Relaxed structures: Im-3m V(110) on Pnma Cr3C2(001)

12 cells of V(110) on 5 of Cr3C2(001), with [1-11] along [120]; the film is strained by +2.8% and −2.1% in the plane and +0.1% along its normal. The learned potential PET-MAD placed the film on the substrate, for up to three pairs of terminations. DFT then relaxed up to 6 Å on each side of the interface, with the rest of the substrate held and the rest of the film rigid, and the same atoms of each slab alone.

The interface (C40Cr60V72), relaxed in r2SCAN+rVV10:
172
Lattice="-5.5796 5.4321 0 -8.3694 -5.4321 0 0 0 35.84" pbc="T T F"
C -9.071 -2.279 6.941
C -6.281 -2.279 6.941
C -9.071 3.154 6.941
C -6.281 3.154 6.941
C -3.492 3.154 6.941
Cr -7.676 -3.632 7.102
Cr -10.465 1.8 7.102
Cr -7.676 1.8 7.102
Cr -4.886 1.8 7.102
Cr -2.096 1.8 7.102
Cr -10.464 -1.037 7.484
Cr -7.675 -1.037 7.484
Cr -4.885 -1.037 7.484
Cr -2.095 -1.037 7.484
Cr -4.885 4.395 7.484
C -11.859 0.463 7.672
C -9.069 0.463 7.672
C -6.279 0.463 7.672
C -3.49 0.463 7.672
C -0.7 0.463 7.672
Cr -9.067 -2.628 9.03
Cr -6.277 -2.628 9.03
Cr -9.067 2.804 9.03
Cr -6.277 2.804 9.03
Cr -3.487 2.804 9.03
Cr -7.675 -4.669 9.246
Cr -10.465 0.763 9.246
Cr -7.675 0.763 9.246
Cr -4.885 0.763 9.246
Cr -2.095 0.763 9.246
C -10.462 -1.242 9.475
C -7.673 -1.242 9.475
C -4.883 -1.242 9.475
C -2.093 -1.242 9.475
C -4.883 4.19 9.475
C -9.069 -4.109 10.608
C -11.858 1.323 10.608
C -9.069 1.323 10.608
C -6.279 1.323 10.608
C -3.489 1.323 10.608
Cr -11.859 -0.699 10.829
Cr -9.069 -0.699 10.829
Cr -6.279 -0.699 10.829
Cr -3.49 -0.699 10.829
Cr -6.279 4.733 10.829
Cr -10.464 -2.773 11.207
Cr -7.674 -2.773 11.207
Cr -4.884 -2.773 11.207
Cr -7.674 2.659 11.207
Cr -4.884 2.659 11.207
C -4.888 -0.566 12.35
C -10.458 -0.539 12.348
C -7.67 -0.538 12.348
C -13.257 -0.567 12.355
C -2.105 -0.576 12.358
Cr -9.067 -4.417 12.614
Cr -11.831 1.03 12.63
Cr -9.051 1.037 12.648
Cr -6.299 1.032 12.648
Cr -3.512 1.023 12.629
Cr -11.85 -1.728 13.144
Cr -9.062 -1.707 13.143
Cr -6.278 -1.726 13.168
Cr -3.495 -1.745 13.188
Cr -6.292 3.679 13.17
C -10.477 -3.291 13.471
C -7.65 -3.278 13.456
C -10.43 2.126 13.562
C -7.678 2.1 13.641
C -4.917 2.115 13.559
Cr -13.245 0.044 14.495
Cr -10.435 -0.025 14.523
Cr -7.67 -0.037 14.535
Cr -4.903 -0.012 14.5
Cr -2.116 0.025 14.504
Cr -9.057 -3.362 14.949
Cr -3.555 2.078 15.034
Cr -6.192 -3.358 15.061
C -11.822 -1.349 15.117
C -6.299 4.169 15.12
C -9.046 -1.392 15.167
C -6.268 -1.354 15.195
C -3.499 -1.294 15.182
Cr -9.048 2.071 15.175
Cr -6.285 2.068 15.165
C -7.66 -3.892 16.291
C -2.082 1.606 16.38
Cr -4.91 3.649 16.388
Cr -10.433 -1.901 16.515
Cr -7.677 3.629 16.492
Cr -7.653 -1.89 16.551
Cr -4.865 -1.799 16.575
Cr -11.901 0.063 16.59
Cr -9.092 0.101 16.593
Cr -6.251 0.204 16.599
Cr -0.702 0.222 16.623
Cr -3.487 0.275 16.602
C -10.555 1.559 16.705
C -7.741 1.615 16.816
C -4.875 1.743 16.834
V -9.319 2.185 18.294
V -6.402 2.423 18.269
V -7.112 -3.732 18.354
V -3.593 2.976 18.416
V -8.974 -1.926 18.641
V -2.736 -1.024 18.627
V -10.657 0.004 18.562
V -7.683 0.236 18.579
V -4.737 0.557 18.628
V -1.784 1.256 18.558
V -5.345 4.84 18.643
V -5.948 -1.621 18.704
V -8.546 -4.023 20.646
V -5.453 -3.536 20.605
V -10.402 -2.182 20.632
V -12.186 -0.338 20.626
V -9.184 0.134 20.629
V -7.949 2.361 20.591
V -4.964 2.79 20.569
V -7.394 -1.758 20.676
V -4.309 -1.347 20.723
V -6.19 0.525 20.67
V -3.191 0.941 20.667
V -6.841 4.589 20.697
V -7.003 -3.78 22.728
V -8.854 -1.966 22.725
V -5.83 -1.536 22.749
V -2.786 -1.082 22.741
V -10.708 -0.129 22.698
V -7.678 0.321 22.732
V -4.658 0.768 22.725
V -1.653 1.217 22.737
V -9.517 2.102 22.725
V -6.489 2.558 22.711
V -3.485 3.024 22.697
V -5.346 4.829 22.71
V -8.499 -3.998 24.796
V -5.476 -3.546 24.796
V -10.359 -2.188 24.796
V -7.336 -1.735 24.796
V -4.314 -1.282 24.796
V -1.292 -0.83 24.796
V -12.219 -0.377 24.796
V -9.196 0.076 24.796
V -6.174 0.528 24.796
V -3.152 0.981 24.796
V -8.034 2.339 24.796
V -5.011 2.792 24.796
V -6.993 -3.776 26.932
V -8.853 -1.965 26.932
V -5.83 -1.512 26.932
V -2.808 -1.06 26.932
V -10.713 -0.154 26.932
V -7.69 0.298 26.932
V -4.668 0.751 26.932
V -1.646 1.204 26.932
V -9.55 2.109 26.932
V -6.528 2.562 26.932
V -3.506 3.014 26.932
V -5.366 4.825 26.932
V -8.511 -4.007 28.892
V -5.489 -3.554 28.892
V -10.371 -2.196 28.892
V -7.348 -1.744 28.892
V -4.326 -1.291 28.892
V -1.304 -0.838 28.892
V -12.231 -0.386 28.892
V -9.208 0.067 28.892
V -6.186 0.52 28.892
V -3.164 0.972 28.892
V -8.046 2.33 28.892
V -5.024 2.783 28.892

The strained slab of Im-3m V(110) alone (V72), relaxed in r2SCAN+rVV10:
72
Lattice="-5.5796 5.4321 0 -8.3694 -5.4321 0 0 0 24" pbc="T T F"
V -6.98 -3.795 6.896
V -8.84 -1.984 6.896
V -5.817 -1.532 6.896
V -2.795 -1.079 6.896
V -10.7 -0.174 6.896
V -7.677 0.279 6.896
V -4.655 0.732 6.896
V -1.633 1.184 6.896
V -9.537 2.09 6.896
V -6.515 2.542 6.896
V -3.493 2.995 6.896
V -5.352 4.806 6.896
V -8.489 -4.021 8.881
V -10.349 -2.211 8.881
V -7.327 -1.758 8.881
V -4.304 -1.305 8.881
V -12.209 -0.4 8.881
V -9.186 0.053 8.881
V -6.164 0.505 8.881
V -3.142 0.958 8.881
V -11.046 1.863 8.881
V -8.024 2.316 8.881
V -5.002 2.769 8.881
V -6.862 4.579 8.881
V -6.976 -3.795 10.984
V -8.836 -1.984 10.984
V -5.814 -1.531 10.984
V -2.792 -1.079 10.984
V -10.696 -0.173 10.984
V -7.674 0.279 10.984
V -4.651 0.732 10.984
V -1.629 1.185 10.984
V -9.534 2.09 10.984
V -6.511 2.543 10.984
V -3.489 2.995 10.984
V -5.349 4.806 10.984
V -8.488 -4.02 13.041
V -10.348 -2.209 13.041
V -7.325 -1.757 13.041
V -4.303 -1.304 13.041
V -12.208 -0.399 13.041
V -9.185 0.054 13.041
V -6.163 0.507 13.041
V -3.141 0.959 13.041
V -11.045 1.865 13.041
V -8.023 2.317 13.041
V -5.001 2.77 13.041
V -6.861 4.581 13.041
V -6.982 -3.797 15.177
V -8.842 -1.987 15.177
V -5.82 -1.534 15.177
V -2.797 -1.081 15.177
V -10.702 -0.176 15.177
V -7.68 0.277 15.177
V -4.657 0.729 15.177
V -1.635 1.182 15.177
V -9.539 2.087 15.177
V -6.517 2.54 15.177
V -3.495 2.993 15.177
V -5.355 4.804 15.177
V -8.5 -4.029 17.137
V -10.36 -2.218 17.137
V -7.338 -1.765 17.137
V -4.315 -1.313 17.137
V -12.22 -0.407 17.137
V -9.197 0.046 17.137
V -6.175 0.498 17.137
V -3.153 0.951 17.137
V -11.057 1.856 17.137
V -8.035 2.309 17.137
V -5.013 2.762 17.137
V -6.873 4.572 17.137

The interface (C40Cr60V72), relaxed in r2SCAN+rVV10:
172
Lattice="-5.5796 5.4321 0 -8.3694 -5.4321 0 0 0 35.84" pbc="T T F"
Cr -13.249 -0.048 6.954
Cr -10.46 -0.048 6.954
Cr -7.67 -0.048 6.954
Cr -4.88 -0.048 6.954
Cr -2.09 -0.048 6.954
Cr -9.071 -3.447 7.129
Cr -6.281 -3.447 7.129
Cr -9.071 1.985 7.129
Cr -6.281 1.985 7.129
Cr -3.491 1.985 7.129
C -11.855 -1.372 7.379
C -9.065 -1.372 7.379
C -6.275 -1.372 7.379
C -3.486 -1.371 7.379
C -6.275 4.06 7.379
C -7.674 -3.994 8.408
C -10.464 1.438 8.408
C -7.674 1.438 8.408
C -4.884 1.438 8.408
C -2.095 1.438 8.408
Cr -10.461 -2.012 8.621
Cr -7.671 -2.012 8.621
Cr -4.881 -2.012 8.621
Cr -7.671 3.42 8.621
Cr -4.881 3.42 8.621
Cr -11.856 0.064 9.009
Cr -9.067 0.064 9.009
Cr -6.277 0.064 9.009
Cr -3.487 0.064 9.009
Cr -0.697 0.064 9.009
C -9.066 -2.156 10.188
C -6.276 -2.156 10.188
C -3.486 -2.156 10.188
C -6.276 3.276 10.188
C -3.486 3.276 10.188
Cr -7.672 -3.702 10.455
Cr -10.461 1.73 10.455
Cr -7.672 1.73 10.455
Cr -4.882 1.73 10.455
Cr -2.092 1.73 10.455
Cr -10.462 -1.001 10.994
Cr -7.672 -1.001 10.994
Cr -4.882 -1.001 10.994
Cr -2.093 -1.001 10.994
Cr -4.882 4.431 10.994
C -11.856 0.556 11.259
C -9.066 0.556 11.259
C -6.277 0.556 11.259
C -3.487 0.556 11.259
C -0.697 0.556 11.259
Cr -9.063 -2.627 12.441
Cr -6.28 -2.625 12.445
Cr -9.072 2.803 12.447
Cr -6.276 2.797 12.443
Cr -3.478 2.803 12.44
Cr -7.662 -4.699 12.771
Cr -10.455 0.738 12.786
Cr -7.678 0.735 12.798
Cr -4.89 0.731 12.793
Cr -2.096 0.73 12.775
C -10.445 -1.284 13.019
C -7.672 -1.277 13.017
C -4.888 -1.28 13.015
C -2.095 -1.289 13.009
C -4.871 4.139 13.014
C -9.056 -4.121 14.073
C -11.856 1.328 14.104
C -9.075 1.329 14.125
C -6.288 1.311 14.129
C -3.49 1.298 14.114
Cr -11.837 -0.681 14.319
Cr -3.487 -0.703 14.34
Cr -6.267 4.715 14.313
Cr -9.061 -0.679 14.376
Cr -6.292 -0.69 14.365
Cr -10.447 -2.798 14.609
Cr -7.672 -2.771 14.605
Cr -4.899 -2.752 14.619
Cr -4.868 2.633 14.624
Cr -7.672 2.667 14.644
C -4.936 -0.57 15.869
C -2.115 -0.537 15.874
C -13.246 -0.402 15.874
C -7.674 -0.45 15.918
C -10.427 -0.342 15.918
Cr -9.042 -4.425 16.093
Cr -6.203 1.047 16.207
Cr -3.386 1.035 16.181
Cr -11.87 1.075 16.166
Cr -9.037 1.111 16.196
Cr -11.82 -1.647 16.449
Cr -6.21 3.672 16.478
Cr -6.421 -1.822 16.64
Cr -3.602 -1.769 16.584
Cr -9.099 -1.717 16.647
C -10.435 -3.126 16.705
C -4.781 2.259 16.988
C -7.771 -3.36 17.227
C -7.635 2.283 17.209
C -10.509 2.156 17.289
V -13.287 -0.263 18.132
V -10.361 -0.036 18.169
V -2.215 -0.958 18.335
V -7.381 0.298 18.253
V -4.328 0.701 18.441
V -9.504 -3.983 18.45
V -3.16 2.861 18.48
V -5.251 -1.472 18.635
V -6.102 2.519 18.6
V -6.401 -3.65 18.731
V -9.037 2.142 18.719
V -8.235 -1.889 18.789
V -11.774 -0.367 20.538
V -6.39 4.695 20.503
V -9.959 -2.145 20.643
V -8.792 0.113 20.602
V -5.73 0.604 20.593
V -2.686 1.035 20.576
V -4.578 2.833 20.609
V -8.019 -3.974 20.723
V -6.837 -1.661 20.745
V -3.775 -1.186 20.65
V -7.548 2.414 20.676
V -10.562 1.92 20.762
V -9.546 -4.187 22.702
V -11.427 -2.363 22.67
V -8.414 -1.906 22.744
V -2.31 -0.965 22.698
V -13.278 -0.56 22.659
V -10.268 -0.137 22.706
V -7.222 0.357 22.717
V -4.182 0.812 22.699
V -9.057 2.155 22.709
V -6.054 2.625 22.677
V -6.518 -3.757 22.753
V -5.345 -1.422 22.756
V -8.029 -3.951 24.786
V -9.889 -2.14 24.786
V -6.867 -1.688 24.786
V -3.844 -1.235 24.786
V -11.749 -0.33 24.786
V -8.726 0.123 24.786
V -5.704 0.576 24.786
V -2.682 1.028 24.786
V -10.586 1.934 24.786
V -7.564 2.386 24.786
V -4.542 2.839 24.786
V -6.402 4.65 24.786
V -9.545 -4.181 26.921
V -6.523 -3.728 26.921
V -11.405 -2.37 26.921
V -8.383 -1.917 26.921
V -5.361 -1.465 26.921
V -2.338 -1.012 26.921
V -13.265 -0.559 26.921
V -10.243 -0.107 26.921
V -7.221 0.346 26.921
V -4.198 0.799 26.921
V -9.08 2.157 26.921
V -6.058 2.609 26.921
V -8.041 -3.959 28.882
V -9.901 -2.149 28.882
V -6.879 -1.696 28.882
V -3.856 -1.243 28.882
V -11.761 -0.338 28.882
V -8.739 0.115 28.882
V -5.716 0.567 28.882
V -2.694 1.02 28.882
V -10.598 1.925 28.882
V -7.576 2.378 28.882
V -4.554 2.831 28.882
V -6.414 4.641 28.882
